Relaxed surfaces of Ca2Ge7O16 (P-4b2)

Miller indices refer to the conventional cell with roughly a = 11.3 Å, c = 4.6 Å. A slab's termination, or an adsorbate's site, needn't be the most stable one. Unless it was free, the lattice is the bulk crystal's, which may come from another functional.

A (201) slab (12 Ca, 42 Ge and 96 O atoms), relaxed in r2SCAN with the first 54 atoms held:
150
Lattice="11.3727 0 0 0 14.6924 0 0 0 25.6783" pbc="T T F"
O 0.771 6.602 10.968
O 4.915 13.949 10.968
O 5.675 7.065 11.11
O 0.012 14.412 11.11
Ge 4.929 4.639 11.662
Ge 0.757 11.985 11.662
O 4.091 3.082 11.908
O 1.595 10.428 11.908
O 9.441 6.091 12.032
O 7.618 13.437 12.032
Ge 1.519 0.312 12.139
O 1.327 2.221 12.092
O 10.046 2.239 12.077
Ge 4.167 7.658 12.139
O 4.36 9.567 12.092
O 7.013 9.585 12.077
O 3.755 5.814 12.258
O 1.931 13.161 12.258
Ca 9.499 0.037 12.364
Ca 7.56 7.384 12.364
Ge 7.818 3.518 12.463
O 6.458 4.67 12.549
Ge 9.241 10.864 12.463
O 10.601 12.016 12.549
O 7.281 1.888 12.885
O 9.778 9.234 12.885
Ge 0 2.96 12.977
O 11.361 4.717 13.031
Ge 5.686 10.306 12.977
O 5.698 12.064 13.031
O 3.022 0.673 13.232
O 2.665 8.02 13.232
Ge 3.554 2.345 13.422
Ge 2.132 9.692 13.422
O 0.318 0.216 13.564
Ca 1.874 5.883 13.591
O 5.369 7.562 13.564
Ca 3.813 13.229 13.591
O 8.877 4.018 13.77
Ge 9.853 5.609 13.815
O 8.182 11.365 13.77
Ge 7.206 12.955 13.815
O 11.055 7.024 14.004
O 6.004 14.37 14.004
O 2.496 3.527 14.172
O 3.191 10.873 14.172
Ge 6.444 1.338 14.362
O 8.351 6.608 14.387
Ge 10.615 8.685 14.362
O 8.708 13.954 14.387
O 4.915 2.201 14.568
O 0.771 9.547 14.568
O 0.012 2.664 14.71
O 5.675 10.01 14.71
O 5.245 3.745 7.466
O 0.441 11.091 7.466
O 4.205 0.473 8.281
Ge 4.902 2.109 8.345
O 4.75 6.482 8.285
O 1.481 7.819 8.281
Ge 0.784 9.455 8.345
O 0.936 13.828 8.285
O 8.933 2.374 8.513
O 8.126 9.72 8.513
O 7.452 6.884 8.614
O 9.607 14.231 8.614
Ca 7.424 4.122 8.664
Ge 4.227 4.782 8.652
Ca 9.635 11.468 8.664
Ge 1.459 12.128 8.652
O 6.566 1.852 8.756
O 10.493 9.198 8.756
Ge 8.121 0.711 9.006
O 3.561 3.026 9.019
Ge 8.938 8.057 9.006
O 2.125 10.372 9.019
O 2.554 5.304 9.226
O 9.942 6.556 9.179
O 3.132 12.65 9.226
O 7.117 13.902 9.179
Ge 11.17 0.001 9.339
Ge 5.889 7.347 9.339
O 11.269 1.753 9.428
O 5.79 9.1 9.428
Ge 2.024 6.94 9.732
Ge 3.662 14.286 9.732
Ca 1.626 3.045 10.014
O 5.437 4.588 9.989
Ca 4.06 10.391 10.014
O 0.249 11.934 9.989
Ge 9.732 2.591 10.22
O 10.862 4.137 10.2
Ge 7.327 9.938 10.22
O 6.197 11.483 10.2
O 2.46 0.583 10.514
O 3.226 7.929 10.514
O 8.697 1.059 10.599
O 8.362 8.406 10.599
Ge 10.541 5.826 10.673
Ge 6.518 13.172 10.673
O 8.291 3.702 10.773
O 8.768 11.048 10.773
Ge 0.71 0.16 15.288
Ge 4.976 7.506 15.288
O 1.413 5.231 15.64
O 4.217 5.925 15.562
O 4.274 12.577 15.64
O 1.469 13.271 15.562
O 7.555 1.559 15.669
O 9.969 5.25 15.69
O 9.504 8.905 15.669
O 7.09 12.596 15.69
Ge 1.541 3.289 15.791
Ge 4.146 10.635 15.791
O 1.778 1.406 16.012
O 3.909 8.752 16.012
Ca 9.467 2.987 16.055
Ge 7.885 6.394 16.09
Ca 7.592 10.334 16.055
Ge 9.174 13.74 16.09
O 10.548 0.193 16.155
O 6.511 7.54 16.155
O 7.47 4.668 16.442
O 9.589 12.014 16.442
Ge 0.042 5.425 16.695
Ge 5.644 12.771 16.695
O 3.009 3.536 16.905
O 2.677 10.882 16.905
Ge 3.696 5.183 17.143
Ge 1.99 12.53 17.143
O 0.173 3.704 17.178
O 5.514 11.05 17.178
Ge 7.033 0.996 17.336
O 5.547 2.144 17.285
Ge 10.026 8.343 17.336
O 0.139 9.49 17.285
Ca 3.545 1.046 17.42
O 0.009 7.035 17.429
Ca 2.142 8.392 17.42
O 5.677 14.381 17.429
Ge 6.448 3.675 17.528
O 8.738 7.103 17.483
Ge 10.612 11.021 17.528
O 8.321 14.449 17.483
O 2.825 6.372 17.982
O 2.861 13.718 17.982
O 7.789 2.555 18.1
O 5.225 4.783 18.071
O 9.27 9.902 18.1
O 0.461 12.13 18.071

A (110) slab (8 Ca, 28 Ge and 64 O atoms), relaxed in r2SCAN with the first 44 atoms held:
100
Lattice="4.651 0 0 0 16.0834 0 0 0 30.0667" pbc="T T F"
O 1.075 0.518 11.783
O 3.576 7.523 11.783
O 1.172 3.075 11.942
O 3.479 4.967 11.942
O 1.172 11.133 11.959
O 3.479 12.992 11.959
O 3.609 2.032 12.553
O 1.042 6.01 12.553
Ge 2.281 0.972 12.99
Ge 2.37 7.07 12.99
O 3.609 10.522 13.002
O 1.042 13.603 13.002
Ge 0 12.063 13.161
O 1.575 8.624 13.36
O 3.076 15.501 13.36
Ca 0 4.021 13.662
Ge 2.281 10.085 14.061
Ge 2.37 14.04 14.061
O 1.575 1.673 14.451
O 3.076 6.368 14.451
O 1.075 11.292 14.515
O 3.576 12.834 14.515
O 3.576 3.25 15.552
O 1.075 4.792 15.552
O 3.076 9.715 15.616
O 1.575 14.41 15.616
Ge 2.37 2.043 16.005
Ge 2.281 5.999 16.005
Ca 0 12.063 16.404
O 3.076 0.582 16.707
O 1.575 7.459 16.707
Ge 0 4.021 16.905
O 1.042 2.481 17.065
O 3.609 5.561 17.065
Ge 2.37 9.014 17.076
Ge 2.281 15.111 17.076
O 1.042 10.073 17.514
O 3.609 14.052 17.514
O 3.479 3.091 18.108
O 1.172 4.951 18.108
O 3.479 11.116 18.124
O 1.172 13.009 18.124
O 3.576 8.56 18.283
O 1.075 15.565 18.283
O 3.371 11.102 7.278
O 1.28 13.023 7.278
O 3.259 2.127 7.598
O 1.392 5.915 7.598
Ge 0 12.063 8.006
Ca 0 4.021 8.191
O 2.809 8.464 8.419
O 1.842 15.661 8.419
Ge 2.523 10.129 8.499
Ge 2.129 13.996 8.499
O 0.862 10.692 8.78
O 3.789 13.433 8.78
Ge 2.592 1.258 8.879
Ge 2.059 6.784 8.879
O 1.117 2.066 9.471
O 3.534 5.976 9.471
O 3.533 3.111 10.104
O 1.119 4.93 10.104
O 3.164 10.816 10.073
O 1.487 13.31 10.073
O 3.617 0.546 10.209
O 1.034 7.496 10.209
Ge 0.04 1.9 10.967
Ge 2.326 4.021 10.994
Ge 4.611 6.142 10.967
Ge 2.326 12.063 11.034
Ca 0.061 9.308 11.159
Ca 4.59 14.817 11.159
Ca 4.59 1.266 18.908
Ca 0.061 6.776 18.908
Ge 2.326 4.021 19.033
Ge 4.611 9.942 19.099
Ge 2.326 12.063 19.073
Ge 0.04 14.184 19.099
O 1.034 8.588 19.857
O 3.617 15.537 19.857
O 1.487 2.774 19.994
O 3.164 5.268 19.994
O 1.119 11.153 19.962
O 3.533 12.972 19.962
O 3.534 10.107 20.596
O 1.117 14.018 20.596
Ge 2.059 9.299 21.188
Ge 2.592 14.826 21.188
O 3.789 2.65 21.287
O 0.862 5.392 21.287
O 1.842 0.422 21.647
Ge 2.129 2.088 21.568
Ge 2.523 5.954 21.568
O 2.809 7.619 21.647
Ca 0 12.063 21.876
Ge 0 4.021 22.061
O 1.392 10.169 22.469
O 3.259 13.956 22.469
O 1.28 3.061 22.789
O 3.371 4.981 22.789

A (001) slab (12 Ca, 42 Ge and 96 O atoms), relaxed in r2SCAN with the first 62 atoms held:
150
Lattice="11.3727 0 0 0 11.3727 0 0 0 28.9731" pbc="T T F"
O 8.182 0.318 12.128
O 2.496 5.369 12.128
O 8.877 6.004 12.128
O 3.191 11.055 12.128
O 1.931 2.665 12.161
O 7.618 3.022 12.161
O 3.755 8.351 12.161
O 9.441 8.708 12.161
O 5.698 1.327 12.258
O 0.012 4.36 12.258
O 11.361 7.013 12.258
O 5.675 10.046 12.258
O 10.601 1.595 12.661
O 4.915 4.091 12.661
O 6.458 7.281 12.661
O 0.771 9.778 12.661
Ge 5.686 0 13.412
Ge 0.757 2.132 13.367
Ge 6.444 3.554 13.367
Ge 0 5.686 13.412
Ge 4.929 7.818 13.367
Ge 10.615 9.241 13.367
Ge 9.241 0.757 13.456
Ge 3.554 4.929 13.456
Ge 7.818 6.444 13.456
Ge 2.132 10.615 13.456
O 1.595 0.771 14.162
O 7.281 4.915 14.162
O 4.091 6.458 14.162
O 9.778 10.601 14.162
O 7.013 0.012 14.565
O 1.327 5.675 14.565
O 10.046 5.698 14.565
O 4.36 11.361 14.565
O 8.708 1.931 14.662
O 6.004 2.496 14.695
O 0.318 3.191 14.695
O 3.022 3.755 14.662
O 8.351 7.618 14.662
O 11.055 8.182 14.695
O 5.369 8.877 14.695
O 2.665 9.441 14.662
Ge 7.206 1.519 15.737
Ca 3.813 1.874 15.737
Ca 9.499 3.813 15.737
Ge 1.519 4.167 15.737
Ge 9.853 7.206 15.737
Ca 1.874 7.56 15.737
Ca 7.56 9.499 15.737
Ge 4.167 9.853 15.737
O 8.182 0.318 16.779
O 1.931 2.665 16.812
O 7.618 3.022 16.812
O 2.496 5.369 16.779
O 8.877 6.004 16.779
O 3.755 8.351 16.812
O 9.441 8.708 16.812
O 3.191 11.055 16.779
O 5.698 1.327 16.909
O 0.012 4.36 16.909
O 11.361 7.013 16.909
O 5.675 10.046 16.909
O 7.794 1.46 7.527
O 5.752 3.704 7.531
O 9.265 7.147 7.527
O 11.307 9.39 7.531
O 5.089 0.918 7.591
O 0.976 3.792 7.642
O 0.597 6.604 7.591
O 4.71 9.479 7.642
O 10.251 2.126 7.877
O 6.808 7.812 7.877
Ge 6.264 2.129 8.07
Ge 10.795 7.815 8.07
O 1.247 0.728 8.387
O 4.439 6.414 8.387
Ge 0.495 2.311 8.464
Ge 5.191 7.998 8.464
Ge 9.108 1.047 8.636
Ge 0.318 5.166 8.559
Ge 7.951 6.733 8.636
Ge 5.368 10.853 8.559
Ge 5.254 4.855 8.832
Ge 0.433 10.542 8.832
O 6.994 5.349 9.218
O 10.065 11.035 9.218
O 10.116 5.203 9.343
O 6.943 10.89 9.343
O 4.155 4.013 9.838
O 1.532 9.699 9.838
O 6.104 2.133 9.873
O 1.446 5.444 9.923
O 10.955 7.819 9.873
O 4.241 11.131 9.923
O 8.695 1.893 10.128
O 0.472 2.95 10.13
O 8.364 7.579 10.128
O 5.215 8.637 10.13
Ca 3.946 1.976 10.82
Ca 1.741 7.662 10.82
Ca 9.532 3.817 10.945
Ca 7.527 9.503 10.945
Ge 7.234 1.568 11.142
Ge 9.825 7.255 11.142
Ge 1.453 4.168 11.17
Ge 4.234 9.854 11.17
O 10.575 1.78 17.238
O 6.484 7.466 17.238
O 4.734 3.947 17.342
O 0.953 9.633 17.342
Ge 6.316 3.519 17.942
Ge 10.743 9.205 17.942
Ge 9.387 0.718 17.975
Ge 0.772 2.114 18
Ge 0.269 5.68 18.019
Ge 7.672 6.404 17.975
Ge 4.915 7.8 18
Ge 5.418 11.366 18.019
Ge 3.422 4.962 18.236
Ge 2.265 10.648 18.236
O 7.085 4.938 18.689
O 9.974 10.624 18.689
O 1.323 0.648 18.752
O 4.363 6.335 18.752
O 4.065 0.198 19.065
O 10.211 5.507 19.094
O 1.621 5.884 19.065
O 6.848 11.193 19.094
O 8.91 1.69 19.425
O 6.166 2.542 19.447
O 8.149 7.376 19.425
O 10.893 8.228 19.447
O 0.552 3.078 19.472
O 5.134 8.764 19.472
O 3.288 3.816 19.566
O 2.399 9.502 19.566
Ge 7.296 1.317 20.001
Ge 9.763 7.003 20.001
Ge 1.963 3.38 20.662
Ge 3.724 9.066 20.662
Ca 10.417 4.157 20.915
Ca 6.642 9.843 20.915
Ca 4.37 1.091 21.129
Ca 1.316 6.778 21.129
O 6.887 0.773 21.562
O 2.518 2.066 21.566
O 1.078 4.567 21.582
O 10.172 6.459 21.562
O 3.168 7.753 21.566
O 4.608 10.253 21.582

A (111) slab (12 Ca, 42 Ge and 96 O atoms), relaxed in r2SCAN with the first 54 atoms held:
150
Lattice="12.287 0 0 1.7606 12.1602 0 0 0 26.9132" pbc="T T F"
O 10.072 4.652 11.343
O 12.599 10.136 11.35
O 4.831 10.729 11.351
O 12.442 2.821 11.536
O 7.179 9.495 11.761
Ge 9.646 3.032 11.876
Ge 4.383 9.112 11.876
O 3.603 6.4 11.991
O 9.454 0.235 12.216
O 2.193 1.128 12.401
O 7.982 2.843 12.409
O 2.718 8.901 12.401
O 6.644 12.089 12.547
Ca 7.032 0.769 12.562
O 6.376 4.834 12.572
Ge 8.962 6.472 12.827
Ge 2.096 7.133 12.813
Ge 0.632 1.833 12.905
O 10.644 7.001 12.948
O 1.308 5.431 13.066
O 11.97 0.411 13.344
O 10.437 2.465 13.34
O 5.174 8.567 13.348
Ge 3.34 0.189 13.363
Ge 7.656 9.329 13.441
O 9.216 10.191 13.531
O 7.886 7.597 13.701
O 8.866 4.988 13.758
O 13.085 8.046 13.795
Ge 10.172 0.645 13.889
Ge 7.359 3.895 13.889
Ca 5.237 6.347 13.889
Ca 1.768 10.354 13.889
O 6.061 2.56 14.02
O 4.191 10.983 13.983
O 3.62 3.904 14.077
O 0.862 2.959 14.247
Ge 1.938 4.38 14.337
O 8.333 0.644 14.438
O 3.048 6.727 14.429
Ge 11.602 7.341 14.414
O 11.907 10.993 14.434
O 6.706 10.104 14.712
O 3.815 1.089 14.83
Ge 10.364 10.257 14.873
Ge 4.579 2.678 14.951
Ge 4.909 9.568 14.965
Ca 10.5 3.771 15.216
O 6.571 5.003 15.206
O 11.639 5.777 15.231
O 8.311 3.128 15.369
O 10.838 8.612 15.376
O 3.07 9.205 15.377
O 10.681 1.297 15.562
O 1.04 3.969 7.348
O 8.027 10.782 7.637
Ge 11.595 3.827 7.933
O 5.801 8.348 7.872
Ge 6.344 10.068 7.977
O 11.137 2.114 8.075
O 4.547 10.432 8.15
O 9.966 4.543 8.152
O 6.485 1.66 8.423
O 3.742 2.825 8.383
Ca 8.608 2.376 8.55
O 9.006 7.009 8.639
Ge 2.101 3.409 8.769
O 3.378 7.014 8.781
Ge 4.102 8.66 8.82
O 12.066 8.69 8.959
Ge 10.449 7.968 9.229
Ge 9.05 10.962 9.245
O 1.348 1.887 9.319
Ge 5.009 1.889 9.27
O 10.715 11.76 9.372
O 2.529 9.506 9.505
O 12.146 3.933 9.568
O 6.8 10.011 9.621
O 7.861 4.323 9.803
Ge 9.376 5.5 9.786
O 9.456 9.319 9.754
Ca 3.595 11.898 9.758
O 4.159 0.416 9.852
Ge 11.849 2.092 9.891
Ca 7.116 7.803 9.921
O 2.461 4.708 9.975
O 10.94 6.512 10.037
O 5.415 5.554 10.057
O 11.735 0.271 10.202
Ge 3.693 5.983 10.225
Ge 13.305 8.867 10.261
O 9.987 2.148 10.399
O 4.86 8.248 10.431
O 8.352 11.765 10.635
Ge 11.942 11.721 10.749
O 5.521 2.78 10.767
Ge 6.394 4.304 10.87
Ge 6.617 11.171 10.972
O 1.187 7.331 11.124
O 8.429 6.54 11.169
Ca 12.34 5.276 11.253
O 5.486 7.99 15.795
Ge 7.974 1.498 15.948
Ge 2.587 7.555 15.895
O 1.824 4.956 15.977
O 9.543 10.927 16.261
O 2.124 11.662 16.266
O 6.29 1.203 16.41
O 13.275 7.372 16.61
O 4.909 10.532 16.567
O 4.627 3.254 16.656
Ge 7.32 5.022 16.786
Ca 7.087 11.282 16.794
O 1.802 2.183 16.888
O 8.966 5.645 16.861
Ge 12.518 5.565 16.904
Ge 11.37 0.517 16.997
O 11.706 3.903 16.995
O 3.532 6.931 17.288
Ge 3.318 10.834 17.262
Ge 6.116 7.873 17.424
O 8.633 0.981 17.549
O 7.538 8.969 17.471
O 7.104 3.537 17.644
O 6.374 6.182 17.75
Ge 5.675 2.207 17.823
Ca 3.241 4.685 17.85
Ge 10.435 11.244 17.805
O 12.213 11.36 17.796
O 4.283 0.951 17.965
Ge 0.647 3.047 18.028
O 11.343 6.502 18.021
O 10.708 9.38 18.117
O 2.555 9.459 18.056
Ge 2.601 1.307 18.24
O 11.757 1.64 18.286
O 1.134 4.82 18.385
Ge 9.722 5.963 18.479
Ge 9.013 9.046 18.489
Ca 12.689 8.349 18.597
O 3.663 11.902 18.605
Ge 3.44 8.052 18.746
O 5.155 8.441 18.806
O 8.903 10.863 18.805
O 9.028 7.475 19.244
O 2.004 2.567 19.324
Ca 8.344 2.744 19.337
O 6.207 2.091 19.439
O 9.434 4.632 19.476
O 2.282 7.461 19.801
